Relaxed surfaces of LaBaBiBeS5 (P212121)

Miller indices refer to the conventional cell with roughly a = 11.6 Å, b = 8.7 Å, c = 8.3 Å. A slab's termination, or an adsorbate's site, needn't be the most stable one. Unless it was free, the lattice is the bulk crystal's, which may come from another functional.

A (011) slab (8 Ba, 8 Be, 8 Bi, 8 La and 40 S atoms), relaxed in r2SCAN+rVV10:
72
Lattice="11.6159 0 0 0 11.9968 0 0 0 26.829" pbc="T T F"
S 2.549 8.518 8.02
Ba 2.07 5.336 8.131
S 3.316 2.125 8.152
La 3.811 11.214 8.439
Bi 0.122 9.149 8.621
Bi 5.71 3.022 8.719
S 0.039 3.142 8.705
S 5.849 8.977 8.655
S 0.852 11.683 8.726
S 5.12 5.596 8.857
S 6.491 0.236 9.323
Be 10.282 4.474 9.251
S 10.704 6.461 9.314
Be 7.133 10.32 9.32
S 8.33 4.169 9.666
Ba 9.603 1.121 9.82
S 9.028 9.861 9.851
La 7.676 7.1 10.06
Be 4.68 5 10.835
Be 1.125 11.138 10.755
La 1.93 2.31 10.888
Ba 3.75 8.226 11.007
S 0.59 9.121 11.149
S 3.233 11.44 11.127
S 5.07 2.929 11.182
S 2.585 5.192 11.226
S 0.015 0.308 12.025
S 10.997 3.645 12.042
Bi 11.52 6.231 12.036
Bi 5.972 0.062 12.248
S 5.769 6.155 12.163
S 6.596 9.512 12.184
Ba 7.875 3.936 12.735
S 9.076 7.03 12.657
La 9.607 10.03 12.718
S 8.401 0.739 12.941
S 2.593 2.403 13.888
La 3.799 5.109 14.111
Ba 2.068 11.203 14.094
S 3.268 8.109 14.173
Bi 0.164 3.08 14.581
S 0.788 5.627 14.645
S 11.577 8.984 14.666
S 5.823 2.835 14.804
Bi 5.712 8.908 14.793
S 5.189 11.494 14.787
S 10.878 0.213 15.647
S 8.393 9.947 15.603
S 9.041 3.699 15.702
S 6.398 6.018 15.68
Ba 9.558 6.913 15.822
La 7.738 0.832 15.941
Be 10.488 10.139 15.994
Be 6.933 4.001 16.074
La 1.868 8.039 16.769
Ba 3.795 2.021 17.009
S 3.22 5.278 16.978
S 2.522 10.97 17.163
S 0.683 2.906 17.506
Be 1.325 4.819 17.509
S 4.896 8.678 17.515
Be 4.474 10.665 17.578
S 10.928 9.543 17.972
S 5.847 0 18.124
Bi 11.518 0.121 18.11
S 6.66 3.456 18.103
Bi 5.93 5.99 18.208
S 0.041 6.162 18.174
La 9.619 3.925 18.39
S 9.124 1.018 18.677
Ba 7.878 9.803 18.698
S 8.357 6.621 18.809

A (100) slab (4 Ba, 4 Be, 4 Bi, 4 La and 20 S atoms), relaxed in r2SCAN+rVV10:
36
Lattice="8.2782 0 0 0 8.683 0 0 0 27.3853" pbc="T T F"
Bi 6.337 6.69 8.136
S 1.534 6.87 8.081
S 4.489 4.961 8.459
Be 3.426 6.729 8.837
S 4.641 8.457 8.761
Ba 1.326 4.333 9.893
La 1.231 8.602 10.221
S 7.365 1.896 10.364
S 7.291 6.606 10.529
S 3.202 1.935 11.005
S 3.123 6.624 11.234
Ba 5.374 4.3 11.532
La 5.351 8.555 11.728
Be 7.679 2.046 12.425
S 0.471 3.827 12.941
S 0.497 0.28 13.037
S 5.974 2.035 13.603
Bi 2.363 2.093 13.587
Bi 1.776 6.434 13.799
S 6.444 6.377 13.782
S 3.642 4.622 14.348
S 3.668 8.168 14.445
Be 4.739 6.387 14.96
La 7.067 4.213 15.658
Ba 7.043 8.641 15.854
S 1.016 2.283 16.152
S 0.937 6.276 16.38
S 5.126 2.265 16.856
S 5.053 6.238 17.022
La 2.908 4.261 17.164
Ba 2.813 8.674 17.493
Be 0.714 2.388 18.548
S 7.777 4.116 18.624
S 7.928 0.62 18.927
Bi 6.08 2.348 19.25
S 2.605 2.529 19.305

A (210) slab (12 Ba, 12 Be, 12 Bi, 12 La and 60 S atoms), relaxed in r2SCAN+rVV10:
108
Lattice="8.2782 0 0 0 20.8927 0 0 0 28.9559" pbc="T T F"
S 4.604 20.584 7.942
Ba 2.65 4.454 7.998
S 3.581 9.806 8.066
S 7.21 17.064 8.076
S 6.579 11.657 8.304
S 0.988 7.163 8.359
La 5.764 14.665 8.351
S 1.646 1.507 8.467
Bi 1.761 11.636 8.487
S 3.45 16.579 8.528
Bi 6.478 1.404 8.563
Ba 1.38 19.126 8.725
S 4.969 6.68 8.796
La 6.995 8.753 9.13
Be 3.441 0.834 9.229
Be 4.796 11.071 9.182
S 7.785 4.078 9.328
S 0.446 14.243 9.277
S 3.711 12.851 9.734
Be 7.762 16.116 9.83
S 4.617 2.57 9.906
Be 0.54 5.851 9.931
Ba 5.38 18.485 10.251
La 2.904 8.058 10.452
S 0.936 10.341 10.526
S 7.351 0.165 10.612
Bi 2.426 15.428 10.598
Bi 5.834 5.119 10.738
S 2.275 5.141 10.875
S 5.152 9.972 11.049
S 6.06 15.444 10.955
S 0.593 17.283 11.12
S 3.107 20.708 11.117
La 1.183 2.223 11.285
S 7.678 6.968 11.334
Ba 7.092 12.523 11.474
La 5.344 0.973 12.753
Ba 2.943 11.584 12.79
S 3.6 17.125 12.846
S 7.212 3.412 12.853
S 4.575 6.912 12.938
S 1.031 14.202 13.157
Bi 1.751 18.981 13.21
S 6.492 18.992 13.175
S 3.25 3.052 13.362
S 1.771 8.736 13.364
Bi 6.506 8.671 13.481
S 5.058 13.827 13.702
La 7.076 16.087 13.711
Ba 1.215 5.651 13.769
S 0.498 0.703 13.954
Be 4.771 18.347 14.107
Be 3.479 8.085 14.306
S 7.825 11.234 14.298
Be 7.618 2.362 14.65
S 3.686 20.105 14.658
Be 0.632 12.992 14.848
S 4.637 9.743 15.002
Ba 5.354 4.796 15.187
La 2.937 15.253 15.245
S 0.919 17.512 15.254
Bi 2.367 1.776 15.475
S 5.91 1.711 15.592
S 7.389 7.395 15.594
Bi 5.89 12.359 15.746
S 2.353 12.347 15.78
S 5.17 17.137 15.799
S 0.436 3.534 16.018
S 3.073 7.034 16.102
S 7.739 14.214 16.11
La 1.205 9.473 16.203
Ba 7.082 19.755 16.166
Ba 2.953 18.816 17.482
S 3.539 3.478 17.622
La 5.322 8.223 17.671
S 7.246 10.631 17.839
S 4.732 14.056 17.836
S 1.013 0.474 17.907
S 1.92 15.895 18.001
S 6.414 5.305 18.08
Bi 1.695 5.327 18.218
S 3.212 10.282 18.344
S 5.075 0.105 18.43
Bi 6.566 15.911 18.358
La 7.043 2.388 18.504
Ba 1.241 12.854 18.705
Be 4.679 4.596 19.024
S 0.478 7.877 19.049
Be 3.623 15.223 19.126
S 7.851 18.488 19.222
S 3.646 6.368 19.628
Be 7.58 9.612 19.727
S 4.586 17.096 19.679
La 2.856 1.693 19.826
Be 0.657 20.268 19.774
S 0.83 3.766 20.159
Ba 5.519 12.213 20.231
Bi 2.339 9.042 20.393
S 7.589 14.76 20.428
S 5.785 8.94 20.489
Bi 5.9 19.704 20.469
S 5.128 3.283 20.597
La 1.625 16.674 20.605
S 2.44 19.683 20.652
S 7.721 0.641 20.89
S 3.071 14.276 20.88
Ba 6.789 5.992 20.958
S 0.464 10.755 21.014

A (110) slab (8 Ba, 8 Be, 8 Bi, 8 La and 40 S atoms), relaxed in r2SCAN+rVV10 with the first 40 atoms held:
72
Lattice="8.2782 0 0 0 14.5025 0 0 0 31.5813" pbc="T T F"
Bi 5.835 6.062 12.344
Bi 1.696 13.092 12.282
S 6.467 13.145 12.261
S 2.327 6.01 12.366
La 5.396 1.512 12.776
Be 4.749 12.233 12.932
La 2.882 8.903 12.963
S 7.726 7.669 13.3
S 7.285 3.766 13.704
S 0.859 11.024 13.68
S 0.552 0.839 13.864
S 3.653 13.674 14.025
S 3.28 3.227 14.088
S 5.132 10.504 14.088
S 4.625 7.042 14.855
Be 7.668 2.168 15.036
Ba 1.237 5.561 15.251
Ba 7.042 12.874 15.333
Bi 2.443 1.301 15.676
S 5.951 1.266 15.72
Bi 6.582 8.55 15.905
S 1.812 8.585 15.861
Ba 2.902 11.479 16.248
Ba 5.376 4.289 16.331
Be 3.529 7.683 16.545
S 0.486 2.808 16.727
S 7.419 6.624 17.493
S 0.993 13.849 17.493
S 7.793 10.68 17.556
S 4.691 9.012 17.717
S 3.146 6.085 17.877
S 4.998 13.329 17.902
S 3.587 2.182 18.281
La 7.021 0.947 18.619
Be 0.61 12.12 18.649
La 1.257 8.338 18.806
Bi 1.696 3.789 19.237
S 6.467 3.841 19.215
S 2.327 11.209 19.32
Bi 5.835 11.261 19.299
S 4.686 1.833 7.883
Bi 6.588 3.226 9.036
S 1.713 3.493 9.031
Be 3.412 2.439 9.417
Ba 2.794 6.303 9.434
Ba 5.147 13.799 9.512
S 7.351 1.367 10.587
S 7.769 5.557 10.606
S 1.05 8.776 10.608
S 4.71 3.91 10.68
S 3.154 0.959 10.985
S 4.973 8.191 10.966
S 3.595 11.532 11.261
Be 0.592 6.998 11.638
La 1.233 3.159 11.802
La 7.03 9.989 11.89
La 2.891 14.364 19.691
La 5.372 6.692 19.779
Be 4.731 2.853 19.943
S 7.734 12.822 20.32
S 0.834 1.66 20.615
S 7.293 8.892 20.596
S 0.571 5.941 20.901
S 5.189 1.074 20.973
S 3.63 4.294 20.975
S 3.212 8.484 20.994
Ba 6.933 3.547 22.148
Ba 1.008 10.554 22.069
Be 7.551 7.411 22.165
Bi 2.449 6.624 22.545
S 5.852 6.358 22.55
S 0.547 8.018 23.698
